Relaxed structures from a DFT study of these cases:
- an O vacancy with 2 N in place of 2 O beside it near the interface of amorphous HfO2 on amorphous In2O3
- an O vacancy near the interface of amorphous HfO2 on amorphous In2O3

They can include metastable forms and reference structures, such as a clean host or a free molecule. Learned potentials proposed many of the starting structures, and made any amorphous part.

A periodic cell (Hf40In52N2O155, charge -4), relaxed in r2SCAN:
249
Lattice="11 0 0 0 11 0 0 0 26.2338" pbc="T T T"
O 5.925 9.506 0.14
O 9.53 7.136 0.209
Hf 7.7 8.193 0.191
Hf 5.536 5.573 0.331
O 0.042 4.612 0.371
In 9.864 0.258 0.634
O 1.076 0.835 0.558
O 3.886 6.577 0.577
O 7.754 0.87 0.719
In 1.821 5.768 0.651
O 2.733 3.72 0.982
O 2.845 9.675 1.104
In 5.75 0.36 1.357
In 0.77 2.949 1.421
O 3.787 1.289 1.566
O 6.475 7.246 1.636
In 4.422 8.376 1.624
O 8.679 9.323 1.642
O 9.893 2.034 1.868
In 10.71 8.337 1.925
In 7.919 2.946 2.055
O 5.578 4.632 2.074
O 1.519 7.296 2.147
In 2.141 0.147 2.456
O 6.109 2.015 2.613
In 4.188 3.09 2.684
O 1.002 4.771 2.874
O 8.238 4.849 2.915
O 5.527 9.955 2.97
O 0.199 10.189 3.031
O 1.361 1.953 3.261
In 7.471 9.167 3.315
In 6.431 5.965 3.487
O 4.315 7.404 3.539
In 10.129 5.337 3.634
O 9.999 7.46 3.75
In 10.251 1.445 3.897
In 2.363 6.44 3.856
O 8.221 2.095 4.087
O 3.489 4.516 4.166
O 7.129 7.601 4.541
O 2.684 10.499 4.459
In 6.322 0.999 4.581
O 4.324 2.016 4.594
In 1.57 3.598 4.649
O 10.428 3.426 4.735
O 7.881 10.505 4.826
In 4.267 8.994 5.007
In 0.793 9.566 5.035
O 6.409 4.984 5.417
O 2.263 8.027 5.365
O 10.668 0.422 5.636
In 8.279 3.565 5.609
O 1.254 5.566 5.579
O 9.226 5.463 5.7
In 8.917 7.486 5.684
In 4.779 3.688 5.818
O 5.105 10.747 6.041
In 3.188 0.828 6.092
O 6.659 2.37 6.263
O 1.804 2.485 6.382
O 10.35 8.842 6.463
In 8.951 10.498 6.609
O 4.642 7.942 6.84
In 10.769 4.867 7.036
In 2.613 6.692 7.066
O 4.151 5.153 7.227
In 5.999 6.259 7.202
O 7.581 7.781 7.288
O 4.182 2.287 7.441
O 9.627 3.01 7.374
In 0.313 1.485 7.472
O 1.838 10.803 7.536
In 5.937 1.242 7.857
O 7.377 10.679 8.017
O 1.57 4.945 8.147
O 10.136 6.377 8.347
In 5.805 9.152 8.267
O 10.095 0.009 8.358
In 2.979 3.548 8.558
O 7.325 4.926 8.562
In 0.331 9.16 8.552
O 1.692 7.61 8.668
O 4.581 10.853 8.947
In 8.301 6.945 9.128
O 5.947 7.243 9.215
O 1.5 2.068 9.278
In 8.662 3.279 9.292
In 2.584 0.243 9.578
O 6.542 2.165 9.662
O 9.53 8.754 9.686
In 0.713 5.932 9.793
O 10.417 4.183 9.92
In 8.563 10.665 9.943
O 4.087 4.146 10.16
In 6.076 4.394 10.212
O 6.523 9.726 10.438
O 1.3 9.873 10.417
O 9.295 1.627 10.582
In 5.444 0.569 10.849
In 0.387 2.736 10.974
O 8 7.067 11.208
O 7.868 4.026 11.256
O 3.613 7.327 11.323
In 5.78 7.754 11.274
O 3.496 1.071 11.355
O 1.67 4.611 11.368
O 0.446 7.055 11.53
In 9.703 8.229 11.785
In 1.981 8.503 11.845
In 3.641 5.304 11.941
O 5.81 5.699 11.884
O 8.858 10.164 12.072
In 8.066 2.29 12.323
O 6.567 0.872 12.509
O 0.851 1.598 12.681
In 7.953 5.599 12.819
In 0.032 5.19 12.94
In 2.924 2.296 13.074
O 4.465 3.65 13.128
O 5.833 8.649 13.203
In 10.341 0.05 13.348
O 0.251 9.19 13.258
O 3.115 9.03 13.53
In 7.232 10.13 13.48
O 9.324 7.187 13.566
N 9.312 1.785 13.903
O 7.153 3.547 14.046
N 1.581 3.902 14.127
O 4.015 6.075 14.176
O 3.635 1 14.584
O 6.872 6.02 14.62
O 0.758 6.475 14.616
Hf 0.164 2.613 14.733
Hf 5.397 4.412 14.75
Hf 4.482 8.089 14.728
In 2.197 10.413 14.73
O 8.824 9.493 14.883
Hf 10.452 7.985 15.025
O 6.924 0.469 15.219
O 0.545 0.558 15.201
Hf 2.359 5.484 15.416
Hf 7.992 2.354 15.51
O 9.739 3.803 15.634
O 1.149 8.88 15.757
O 3.595 3.907 15.949
O 6.122 8.444 15.851
O 3.822 9.786 16.068
Hf 4.914 0.706 16.154
O 5.902 2.716 16.215
O 9.321 6.665 16.338
O 3.298 7.205 16.284
Hf 7.186 6.929 16.422
O 9.18 1.064 16.6
Hf 8.157 10.312 16.629
O 0.888 2.485 16.685
O 5.685 5.486 16.698
O 10.158 9.793 17.179
Hf 9.432 4.836 17.29
O 1.695 5.113 17.334
Hf 2.326 8.595 17.335
Hf 0.109 0.736 17.45
O 8.044 3.371 17.422
O 6.18 10.733 17.469
O 3.69 1.247 17.621
Hf 2.583 3.191 17.624
O 7.942 8.499 17.76
Hf 6.231 4.086 17.939
O 1.633 10.472 17.908
O 0.689 7.558 18.143
O 7.653 5.718 18.23
O 4.415 3.505 18.556
O 10.609 4.507 18.82
Hf 10.003 8.648 18.831
O 8.358 10.591 18.849
O 1.53 1.705 19.008
O 10.113 1.594 19.08
Hf 6.548 9.738 19.127
O 3.244 9.068 19.196
Hf 1.227 5.875 19.338
Hf 2.96 0.206 19.365
O 5.871 7.871 19.365
O 2.143 3.953 19.618
O 3.174 6.293 19.571
O 9.089 7.208 19.903
O 4.981 10.801 19.925
Hf 0.269 2.973 20.13
O 6.163 4.512 20.066
Hf 7.173 6.438 20.192
O 10.484 9.942 20.264
Hf 8.94 0.673 20.448
Hf 4.116 3.719 20.518
Hf 4.05 7.697 20.506
O 7.213 1.851 20.617
O 0.53 7.479 20.641
O 3.683 1.765 20.803
O 7.17 10.274 21.085
O 0.321 4.971 21.189
O 1.956 10.777 21.207
O 8.45 5.174 21.294
O 9.598 2.553 21.351
O 5.511 6.682 21.511
Hf 5.644 0.822 21.563
Hf 0.876 9.139 21.743
Hf 7.468 3.535 21.835
Hf 9.919 6.572 21.829
O 1.114 2.524 21.994
O 3.215 4.76 21.978
O 7.828 7.64 21.973
O 2.806 8.08 22.042
O 5.391 2.903 22.159
O 9.333 0.169 22.388
O 10.038 8.567 22.636
O 4.27 10.962 22.725
Hf 2.489 1.098 22.82
Hf 8.061 9.595 22.87
Hf 1.33 4.489 23.024
O 6.488 4.816 23.203
O 0.654 6.5 23.227
Hf 10.245 1.839 23.29
Hf 6.542 6.83 23.373
O 6.799 0.345 23.518
O 8.211 2.777 23.497
Hf 4.462 4.437 23.617
O 6.175 8.855 23.598
O 0.82 0.634 23.784
O 3.019 2.852 23.816
O 1.187 9.066 23.818
O 9.192 6.323 23.86
O 10.749 3.717 23.993
O 4.607 6.471 23.988
Hf 2.657 7.338 24.017
O 2.533 5.266 24.49
Hf 5.059 10.321 24.537
Hf 10.495 7.907 24.681
O 8.599 9.037 24.782
O 3.146 0.45 24.863
O 3.556 8.947 24.87
O 9.399 1.157 25.022
Hf 7.466 1.802 25.117
In 9.41 4.856 25.374
O 6.915 6.572 25.42
O 4.987 3.947 25.511
O 5.5 1.181 25.563
O 1.317 7.411 25.616
Hf 1.827 10.082 25.593
In 3.561 2.272 25.875
O 7.88 3.609 26.164
O 10.892 9.501 26.221

A periodic cell (Hf40In52N2O155, charge -3, net moment 1 μB), relaxed in r2SCAN:
249
Lattice="11 0 0 0 11 0 0 0 26.2338" pbc="T T T"
O 5.917 9.475 0.148
O 9.536 7.118 0.205
Hf 7.707 8.157 0.183
Hf 5.569 5.519 0.329
O 0.037 4.593 0.383
O 3.911 6.521 0.537
In 9.862 0.239 0.636
O 1.073 0.817 0.561
In 1.843 5.729 0.574
O 7.75 0.861 0.729
O 2.733 3.69 0.981
O 2.832 9.648 1.1
In 5.744 0.326 1.362
In 0.773 2.929 1.424
O 3.787 1.263 1.572
O 6.483 7.195 1.615
In 4.413 8.33 1.554
O 8.67 9.301 1.638
O 9.894 2.013 1.88
In 10.718 8.302 1.892
In 7.911 2.902 2.054
O 5.584 4.574 2.076
O 1.513 7.234 2.088
In 2.131 0.124 2.447
O 6.112 1.961 2.641
In 4.197 3.038 2.704
O 1 4.729 2.903
O 8.232 4.801 2.923
O 5.482 9.908 2.982
O 0.189 10.166 3.015
O 1.363 1.93 3.269
In 7.445 9.162 3.296
In 6.42 5.926 3.475
O 4.292 7.336 3.466
In 10.121 5.31 3.61
O 10.038 7.438 3.736
In 2.344 6.388 3.803
In 10.259 1.432 3.906
O 8.227 2.067 4.111
O 3.499 4.449 4.177
O 7.133 7.569 4.487
O 2.665 10.506 4.471
In 6.35 0.981 4.622
O 4.371 1.944 4.65
In 1.569 3.563 4.667
O 10.425 3.407 4.771
In 4.209 8.959 4.875
O 7.845 10.454 4.867
In 0.761 9.544 5.007
O 2.219 8.005 5.279
O 6.412 4.959 5.426
In 8.294 3.562 5.614
O 1.289 5.544 5.582
In 8.919 7.5 5.628
O 10.662 0.42 5.656
O 9.224 5.476 5.671
In 4.784 3.664 5.837
In 3.203 0.788 6.134
O 5.082 10.593 6.12
O 6.693 2.348 6.305
O 1.835 2.466 6.402
O 10.342 8.846 6.467
In 8.944 10.495 6.643
O 4.582 7.837 6.684
In 10.766 4.935 7.009
In 2.611 6.689 7.016
In 6.002 6.269 7.194
O 7.566 7.824 7.197
O 4.154 5.129 7.253
O 9.651 3.093 7.442
In 0.308 1.522 7.486
O 4.198 2.266 7.477
O 1.851 10.82 7.595
In 5.688 9.267 7.903
In 5.991 1.335 7.972
O 7.363 10.7 8.078
O 1.538 4.948 8.162
O 10.088 0.053 8.373
O 10.07 6.359 8.383
In 2.983 3.575 8.553
O 7.285 5.058 8.623
O 1.669 7.633 8.6
In 0.357 9.227 8.562
O 4.648 10.883 9.026
In 8.26 7.113 9.107
O 5.947 7.563 9.135
O 1.491 2.111 9.298
In 8.714 3.46 9.35
In 2.619 0.292 9.603
O 6.569 2.29 9.74
O 9.548 8.81 9.698
In 0.715 5.999 9.774
In 8.574 10.736 9.981
O 4.065 4.181 10.174
O 10.398 4.323 10.166
In 6.054 4.418 10.238
O 1.312 9.93 10.439
O 9.296 1.739 10.586
O 6.612 9.949 10.846
In 5.447 0.717 10.932
In 0.421 2.776 11.01
O 7.934 7.235 11.213
In 5.699 7.947 11.197
O 3.584 7.414 11.277
O 3.483 1.153 11.374
O 7.867 4.189 11.351
O 1.698 4.699 11.401
O 0.47 7.112 11.517
O 5.753 5.85 11.78
In 9.7 8.242 11.814
In 3.648 5.391 11.947
In 1.982 8.572 11.873
O 8.959 10.233 12.072
In 8.117 2.416 12.348
O 6.551 1.103 12.6
O 0.884 1.617 12.708
In 7.706 5.792 12.798
In 0.192 5.346 12.962
In 2.951 2.357 13.102
O 4.505 3.707 13.111
O 5.824 8.645 13.233
In 10.394 0.088 13.333
O 0.18 9.142 13.299
In 7.18 10.206 13.278
O 9.485 6.85 13.467
O 3.112 9.05 13.562
N 9.339 1.82 13.909
O 7.194 3.652 14.134
N 1.565 3.946 14.13
O 3.981 6.09 14.175
O 3.652 1.036 14.592
O 6.708 6.136 14.606
Hf 0.171 2.625 14.746
O 0.797 6.519 14.694
Hf 4.515 8.09 14.742
Hf 5.378 4.404 14.791
O 8.723 9.324 14.777
In 2.24 10.443 14.784
Hf 10.461 8.039 15.065
O 6.926 0.429 15.173
O 0.539 0.541 15.194
Hf 7.986 2.323 15.515
Hf 2.381 5.511 15.473
O 9.763 3.806 15.636
O 1.178 8.866 15.747
O 3.579 3.883 15.934
O 6.107 8.468 15.93
O 3.836 9.794 16.087
Hf 4.934 0.693 16.162
O 5.901 2.68 16.223
O 9.274 6.645 16.306
O 3.328 7.198 16.329
Hf 7.16 6.92 16.45
Hf 8.118 10.219 16.527
O 9.159 0.979 16.567
O 0.887 2.445 16.688
O 5.695 5.438 16.721
O 10.125 9.647 17.015
Hf 9.432 4.832 17.288
Hf 0.081 0.708 17.425
O 8.064 3.34 17.412
O 1.71 5.088 17.359
Hf 2.305 8.565 17.363
O 6.234 10.77 17.478
O 3.684 1.224 17.623
Hf 2.582 3.16 17.644
O 7.911 8.463 17.755
O 1.588 10.446 17.908
Hf 6.254 4.043 17.963
O 0.668 7.537 18.143
O 7.657 5.688 18.238
O 4.417 3.49 18.549
O 10.612 4.491 18.815
Hf 9.944 8.659 18.793
O 8.446 10.49 18.827
O 1.526 1.688 19.003
O 10.102 1.579 19.054
Hf 6.575 9.721 19.11
O 3.221 9.058 19.198
Hf 2.954 0.187 19.363
Hf 1.224 5.858 19.354
O 5.876 7.864 19.358
O 2.146 3.929 19.628
O 3.172 6.284 19.567
O 9.097 7.205 19.89
O 4.985 10.761 19.915
Hf 0.264 2.951 20.126
O 6.169 4.483 20.069
Hf 7.177 6.422 20.194
O 10.509 9.918 20.237
Hf 8.95 0.64 20.436
Hf 4.117 3.698 20.516
Hf 4.057 7.686 20.496
O 7.219 1.823 20.593
O 0.55 7.434 20.661
O 3.694 1.739 20.785
O 7.194 10.259 21.059
O 0.316 4.936 21.192
O 1.957 10.765 21.206
O 9.599 2.52 21.343
O 8.456 5.151 21.28
Hf 5.643 0.799 21.545
O 5.513 6.659 21.495
Hf 0.879 9.117 21.722
Hf 7.474 3.509 21.822
Hf 9.927 6.547 21.824
O 1.11 2.494 21.993
O 3.215 4.736 21.979
O 7.83 7.614 21.967
O 2.82 8.071 22.033
O 5.396 2.875 22.149
O 9.345 0.14 22.373
O 10.041 8.544 22.622
O 4.274 10.948 22.721
Hf 2.486 1.075 22.821
Hf 8.065 9.572 22.863
Hf 1.333 4.459 23.024
O 6.49 4.792 23.188
O 0.661 6.472 23.225
Hf 10.245 1.811 23.289
Hf 6.534 6.809 23.363
O 6.804 0.322 23.508
O 8.213 2.755 23.493
Hf 4.468 4.41 23.61
O 6.174 8.835 23.586
O 0.823 0.617 23.8
O 3.017 2.831 23.812
O 1.188 9.052 23.799
O 9.208 6.296 23.855
O 10.754 3.686 23.998
O 4.601 6.446 23.959
Hf 2.662 7.322 23.996
O 2.529 5.244 24.5
Hf 5.06 10.302 24.526
Hf 10.5 7.885 24.664
O 8.597 9.008 24.771
O 3.15 0.427 24.863
O 3.559 8.925 24.866
O 9.39 1.129 25.02
Hf 7.463 1.78 25.112
In 9.414 4.824 25.366
O 6.92 6.541 25.402
O 4.996 3.908 25.5
O 5.503 1.148 25.567
O 1.323 7.409 25.596
Hf 1.821 10.06 25.577
In 3.561 2.248 25.873
O 7.871 3.594 26.164
O 10.886 9.484 26.212

A periodic cell (Hf40In52N2O155), relaxed in r2SCAN:
249
Lattice="11 0 0 0 11 0 0 0 26.2338" pbc="T T T"
O 7.776 3.718 0.016
O 10.876 9.501 0.007
O 9.525 7.144 0.236
Hf 7.711 8.167 0.183
Hf 5.695 5.418 0.33
O 5.85 9.47 0.256
O 0.005 4.594 0.433
In 1.867 5.688 0.474
O 3.989 6.4 0.509
In 9.823 0.247 0.643
O 1.048 0.814 0.606
O 7.708 0.922 0.762
O 2.711 3.68 1.01
O 2.817 9.638 1.135
In 5.706 0.333 1.41
In 0.753 2.915 1.45
In 4.354 8.249 1.395
O 3.755 1.265 1.615
O 6.563 7.16 1.635
O 8.682 9.364 1.625
O 9.887 2 1.934
In 10.748 8.276 1.867
O 1.528 7.151 2.043
In 7.891 2.856 2.073
O 5.607 4.557 2.12
In 2.117 0.112 2.477
O 6.087 1.971 2.692
In 4.198 3.036 2.725
O 0.975 4.661 2.959
O 0.247 10.067 3.061
O 8.185 4.66 3.213
O 5.606 10.096 3.189
O 1.327 1.9 3.318
In 7.491 9.155 3.271
O 4.324 7.38 3.379
In 6.317 5.987 3.484
In 10.137 5.287 3.64
O 9.962 7.384 3.662
In 2.371 6.354 3.75
In 10.257 1.433 3.972
O 8.227 1.963 4.119
O 3.502 4.47 4.181
O 7.082 7.604 4.492
O 2.716 10.488 4.492
In 6.336 0.883 4.617
O 4.337 1.96 4.675
In 1.593 3.52 4.694
In 4.287 8.963 4.847
O 10.405 3.404 4.91
O 7.946 10.383 4.876
In 0.84 9.534 5.042
O 2.284 7.96 5.219
In 8.15 3.672 5.376
O 6.332 5.008 5.421
O 1.294 5.524 5.568
In 8.898 7.509 5.554
O 10.728 0.394 5.683
O 9.22 5.493 5.751
In 4.765 3.642 5.876
O 5.138 10.604 6.104
In 3.248 0.772 6.151
O 6.681 2.386 6.25
O 1.863 2.427 6.43
O 10.379 8.778 6.423
In 9.018 10.472 6.626
O 4.63 7.849 6.664
In 10.793 4.78 6.935
In 2.65 6.629 6.932
In 6 6.248 7.225
O 7.643 7.78 7.19
O 4.147 5.117 7.274
O 4.229 2.247 7.521
O 1.882 10.769 7.546
In 0.359 1.484 7.569
O 9.84 3.011 7.667
In 5.781 9.249 7.928
In 6.069 1.354 7.955
O 7.421 10.718 7.981
O 1.528 4.784 8.14
O 1.532 7.482 8.419
O 10.141 10.963 8.375
In 0.385 9.177 8.521
O 7.281 4.987 8.58
In 2.986 3.483 8.666
O 9.945 5.75 8.716
O 4.671 10.83 8.922
In 8.263 7.018 9.08
O 5.998 7.476 9.078
O 1.495 2.002 9.438
In 2.678 0.208 9.549
In 9.155 3.779 9.495
O 9.555 8.694 9.593
In 0.857 5.894 9.749
O 6.57 2.089 9.826
In 8.623 10.661 9.944
O 4.163 4.04 10.211
In 6.149 4.22 10.166
O 1.395 9.804 10.301
O 6.683 9.821 10.51
O 9.403 1.626 10.604
In 5.5 0.512 10.87
O 10.685 4.154 10.874
O 7.984 7.128 11.209
O 3.776 7.513 11.205
In 5.854 7.904 11.153
O 3.566 1.026 11.306
In 0.399 2.196 11.347
O 7.969 4.065 11.275
O 2.012 5.11 11.338
O 0.485 7.159 11.336
O 5.906 5.753 11.704
In 9.717 8.138 11.725
In 2.054 8.504 11.769
In 3.876 5.474 11.921
O 8.892 10.081 12.079
In 8.081 2.232 12.237
O 6.545 0.91 12.576
In 0.415 5.23 12.688
O 1.058 0.639 12.751
In 7.771 5.614 12.788
In 3.055 2.243 12.953
O 4.462 3.74 13.142
O 5.832 8.682 13.168
N 1.156 3.273 13.264
O 9.673 6.445 13.308
O 0.101 8.852 13.259
O 3.045 8.978 13.528
In 7.235 10.139 13.459
In 10.26 10.772 13.554
N 9.313 1.678 13.839
O 7.196 3.596 13.978
O 4.094 6.171 14.216
O 3.659 1.04 14.542
O 6.862 6.068 14.618
O 0.944 6.179 14.602
In 2.159 10.503 14.559
Hf 0.061 2.418 14.72
Hf 4.536 8.183 14.708
Hf 5.417 4.402 14.765
Hf 10.554 7.715 14.893
O 8.882 9.304 14.87
O 6.95 0.424 15.208
O 0.479 0.439 15.344
Hf 7.95 2.314 15.452
O 9.741 3.768 15.517
Hf 2.574 5.71 15.652
O 1.085 8.72 15.689
O 3.444 3.923 15.811
O 6.18 8.501 15.836
O 3.758 9.845 15.988
O 5.858 2.729 16.126
Hf 4.886 0.704 16.152
O 9.305 6.588 16.242
Hf 7.193 6.948 16.445
O 3.455 7.314 16.419
O 9.168 1.069 16.539
O 0.88 2.53 16.63
Hf 8.176 10.266 16.634
O 5.666 5.476 16.686
Hf 9.429 4.774 17.215
O 8.011 3.352 17.328
Hf 2.281 8.706 17.313
O 10.157 9.875 17.297
O 1.783 5.177 17.417
O 6.151 10.713 17.44
Hf 0.074 0.765 17.492
O 3.677 1.289 17.611
Hf 2.534 3.175 17.646
O 7.994 8.485 17.761
Hf 6.235 4.097 17.948
O 1.643 10.53 17.881
O 0.717 7.581 18.144
O 7.67 5.699 18.204
O 4.377 3.587 18.498
O 10.614 4.529 18.762
O 8.278 10.667 18.837
Hf 10.045 8.637 18.875
O 1.481 1.731 18.986
O 10.047 1.656 19.086
Hf 6.512 9.771 19.134
O 3.216 9.09 19.173
O 5.866 7.885 19.326
Hf 2.941 0.237 19.384
Hf 1.22 5.898 19.367
O 2.105 3.947 19.635
O 3.176 6.255 19.649
O 9.06 7.23 19.924
O 4.948 10.822 19.925
O 6.145 4.532 20.041
Hf 0.214 3.009 20.142
Hf 7.16 6.458 20.177
O 10.454 9.988 20.279
Hf 8.892 0.701 20.455
Hf 4.082 3.788 20.487
Hf 4.037 7.727 20.484
O 7.175 1.89 20.641
O 0.482 7.53 20.617
O 3.683 1.81 20.76
O 7.127 10.306 21.107
O 0.275 4.993 21.18
O 1.937 10.819 21.203
O 8.413 5.203 21.312
O 9.553 2.584 21.384
O 5.497 6.706 21.474
Hf 5.596 0.873 21.552
Hf 0.851 9.179 21.743
Hf 9.888 6.599 21.838
Hf 7.441 3.566 21.868
O 1.072 2.54 22.002
O 3.169 4.756 21.997
O 7.802 7.664 22.003
O 2.788 8.139 22.011
O 5.351 2.951 22.16
O 9.29 0.2 22.407
O 10.018 8.592 22.647
O 4.245 0.009 22.751
Hf 2.438 1.124 22.84
Hf 8.039 9.618 22.886
Hf 1.3 4.501 23.017
O 6.454 4.846 23.226
O 0.68 6.536 23.184
Hf 10.205 1.858 23.311
Hf 6.458 6.867 23.348
O 6.775 0.391 23.573
O 8.183 2.845 23.561
Hf 4.432 4.433 23.61
O 6.156 8.892 23.647
O 0.778 0.657 23.809
O 2.983 2.856 23.838
O 1.178 9.101 23.814
O 9.251 6.327 23.892
O 4.53 6.487 23.892
O 10.741 3.73 24.022
Hf 2.63 7.362 23.966
O 2.486 5.271 24.522
Hf 5.021 10.351 24.541
Hf 10.485 7.922 24.67
O 8.595 9.059 24.801
O 3.105 0.447 24.889
O 3.545 8.934 24.91
O 9.349 1.204 25.068
Hf 7.408 1.815 25.126
In 9.403 4.831 25.377
O 6.891 6.595 25.383
O 4.987 3.883 25.493
O 5.461 1.15 25.627
O 1.31 7.436 25.599
Hf 1.802 10.068 25.603
In 3.532 2.256 25.892

A periodic cell (Hf40In52N2O155, charge +1, net moment 1 μB), relaxed in r2SCAN:
249
Lattice="11 0 0 0 11 0 0 0 26.2338" pbc="T T T"
O 10.883 9.503 0.007
O 9.53 7.151 0.246
Hf 7.722 8.161 0.187
O 5.852 9.479 0.249
Hf 5.646 5.452 0.324
O 10.995 4.6 0.441
In 1.847 5.696 0.494
O 3.95 6.428 0.513
In 9.829 0.248 0.636
O 1.052 0.83 0.597
O 7.718 0.914 0.751
O 2.708 3.689 1.012
O 2.798 9.653 1.131
In 5.71 0.35 1.387
In 0.753 2.919 1.44
In 4.34 8.278 1.38
O 3.757 1.274 1.599
O 6.538 7.191 1.638
O 8.683 9.366 1.632
O 9.893 2.007 1.916
In 10.742 8.302 1.872
In 7.899 2.862 2.044
O 5.585 4.593 2.116
O 1.508 7.171 2.061
In 2.109 0.131 2.463
O 6.079 2.006 2.657
In 4.182 3.058 2.706
O 0.965 4.694 2.975
O 0.222 10.113 3.075
O 8.173 4.671 3.213
O 5.611 10.133 3.187
O 1.33 1.923 3.322
In 7.487 9.173 3.273
O 4.301 7.407 3.373
In 6.298 6.016 3.478
In 10.123 5.319 3.636
O 9.956 7.417 3.682
In 2.355 6.378 3.767
In 10.257 1.431 3.949
O 8.226 1.955 4.078
O 3.484 4.488 4.186
O 7.07 7.624 4.498
O 2.7 10.507 4.488
In 6.334 0.905 4.572
O 4.338 1.976 4.653
In 1.562 3.55 4.7
In 4.26 8.984 4.821
O 10.38 3.408 4.909
O 7.925 10.387 4.904
In 0.818 9.554 5.051
O 2.254 7.982 5.237
In 8.153 3.691 5.32
O 6.32 5.044 5.428
O 1.29 5.539 5.622
In 8.882 7.534 5.566
O 10.713 0.424 5.693
In 4.759 3.674 5.842
O 9.211 5.517 5.76
In 3.238 0.805 6.121
O 5.131 10.616 6.087
O 6.692 2.412 6.201
O 1.866 2.477 6.447
O 10.362 8.803 6.455
O 4.601 7.848 6.635
In 9.008 10.495 6.641
In 10.769 4.854 6.988
In 2.617 6.68 6.972
In 5.984 6.276 7.228
O 7.617 7.816 7.201
O 4.12 5.132 7.294
In 0.332 1.531 7.533
O 4.238 2.268 7.481
O 1.874 10.785 7.528
O 9.856 3.089 7.744
In 5.763 9.281 7.822
In 6.083 1.386 7.894
O 7.419 10.735 8.026
O 1.482 4.845 8.236
O 10.138 0.015 8.388
O 1.517 7.531 8.495
In 2.993 3.541 8.579
O 7.214 5.064 8.635
In 0.352 9.216 8.573
O 9.905 5.835 8.768
O 4.7 10.847 8.887
In 8.22 7.123 9.128
O 5.946 7.584 9.075
O 1.53 2.032 9.372
In 2.687 0.193 9.484
In 9.017 3.905 9.505
O 6.548 2.179 9.745
O 9.543 8.761 9.663
In 0.82 5.949 9.852
In 8.631 10.744 9.959
In 6.03 4.275 10.19
O 4.05 3.96 10.273
O 1.333 9.924 10.38
O 9.364 1.773 10.572
O 6.699 9.886 10.725
In 5.53 0.593 10.78
O 10.486 4.335 11.022
In 0.364 2.468 11.072
In 5.712 7.943 11.143
O 7.909 7.241 11.227
O 3.619 7.496 11.207
O 3.559 0.808 11.31
O 7.834 4.16 11.314
O 0.461 7.245 11.443
O 1.85 4.955 11.473
O 5.77 5.818 11.684
In 9.659 8.254 11.839
In 2.017 8.626 11.862
In 3.736 5.47 11.985
O 8.933 10.252 12.064
In 8.082 2.36 12.288
O 6.478 1.083 12.537
In 0.254 5.522 12.832
In 7.654 5.764 12.788
O 1.182 1.883 12.879
In 3.293 2.105 12.88
O 4.443 3.725 13.151
O 5.795 8.639 13.171
In 7.101 10.209 13.263
O 9.516 6.677 13.38
O 0.127 9.085 13.356
O 3.095 9.055 13.575
In 10.116 10.889 13.7
N 9.382 1.846 13.834
O 7.175 3.616 14.073
N 1.269 4.237 14.182
O 4.005 6.126 14.19
O 3.701 1.003 14.576
O 6.705 6.104 14.614
Hf 0.164 2.582 14.735
O 8.756 9.397 14.708
Hf 5.373 4.393 14.828
O 0.788 6.55 14.784
Hf 4.529 8.134 14.753
In 2.254 10.457 14.813
O 6.93 0.435 15.143
O 0.534 0.512 15.215
Hf 10.504 8.047 15.168
Hf 7.979 2.335 15.502
Hf 2.42 5.59 15.542
O 9.736 3.774 15.602
O 6.206 8.521 15.839
O 1.214 8.884 15.775
O 3.511 3.885 15.89
O 3.87 9.807 16.093
Hf 4.936 0.697 16.196
O 5.895 2.699 16.201
O 9.23 6.634 16.283
O 3.368 7.246 16.357
O 9.168 0.948 16.509
Hf 7.146 6.913 16.467
Hf 8.076 10.196 16.534
O 0.878 2.445 16.665
O 5.673 5.429 16.732
O 10.084 9.555 16.959
Hf 9.422 4.817 17.268
O 8.053 3.326 17.388
O 1.723 5.112 17.382
Hf 2.302 8.574 17.426
Hf 0.073 0.735 17.459
O 6.245 10.79 17.485
O 3.659 1.239 17.618
Hf 2.564 3.173 17.661
O 7.868 8.454 17.767
O 1.558 10.45 17.928
Hf 6.255 4.044 17.989
O 0.652 7.546 18.134
O 7.656 5.676 18.24
O 4.4 3.512 18.539
O 10.602 4.499 18.796
Hf 9.924 8.67 18.814
O 8.457 10.486 18.813
O 1.497 1.71 18.99
O 10.069 1.607 19.051
Hf 6.567 9.737 19.139
O 3.218 9.096 19.224
Hf 2.94 0.213 19.388
Hf 1.2 5.873 19.372
O 5.857 7.889 19.371
O 2.13 3.942 19.643
O 3.143 6.323 19.555
O 9.073 7.227 19.902
O 4.981 10.801 19.909
Hf 0.236 2.972 20.139
O 6.153 4.497 20.073
Hf 7.162 6.437 20.201
O 10.495 9.946 20.243
Hf 8.934 0.653 20.447
Hf 4.099 3.722 20.518
Hf 4.041 7.7 20.51
O 7.206 1.844 20.609
O 0.521 7.46 20.655
O 3.678 1.761 20.79
O 7.19 10.281 21.069
O 0.288 4.949 21.194
O 1.938 10.792 21.216
O 8.434 5.174 21.297
O 9.58 2.531 21.36
Hf 5.623 0.832 21.547
O 5.497 6.666 21.493
Hf 0.86 9.138 21.727
Hf 7.459 3.531 21.844
Hf 9.91 6.567 21.837
O 1.088 2.506 22.005
O 3.197 4.755 21.988
O 7.81 7.633 21.99
O 2.801 8.103 22.038
O 5.377 2.901 22.158
O 9.331 0.159 22.389
O 10.027 8.56 22.636
O 4.262 10.966 22.737
Hf 2.462 1.093 22.834
Hf 8.059 9.588 22.883
Hf 1.319 4.472 23.023
O 6.472 4.812 23.218
O 0.668 6.495 23.215
Hf 10.232 1.825 23.304
Hf 6.49 6.833 23.361
O 6.794 0.359 23.536
O 8.211 2.815 23.535
Hf 4.45 4.42 23.614
O 6.173 8.864 23.637
O 0.806 0.634 23.833
O 2.997 2.846 23.825
O 1.178 9.074 23.811
O 9.23 6.309 23.889
O 4.562 6.463 23.934
O 10.76 3.695 24.026
Hf 2.643 7.341 23.988
O 2.502 5.254 24.524
Hf 5.036 10.329 24.532
Hf 10.493 7.898 24.671
O 8.603 9.042 24.795
O 3.132 0.439 24.879
O 3.548 8.925 24.919
O 9.358 1.165 25.045
Hf 7.427 1.798 25.106
In 9.411 4.799 25.352
O 6.902 6.579 25.401
O 4.985 3.884 25.506
O 5.479 1.146 25.595
O 1.309 7.423 25.606
Hf 1.797 10.08 25.576
In 3.535 2.254 25.881
O 7.807 3.675 26.223
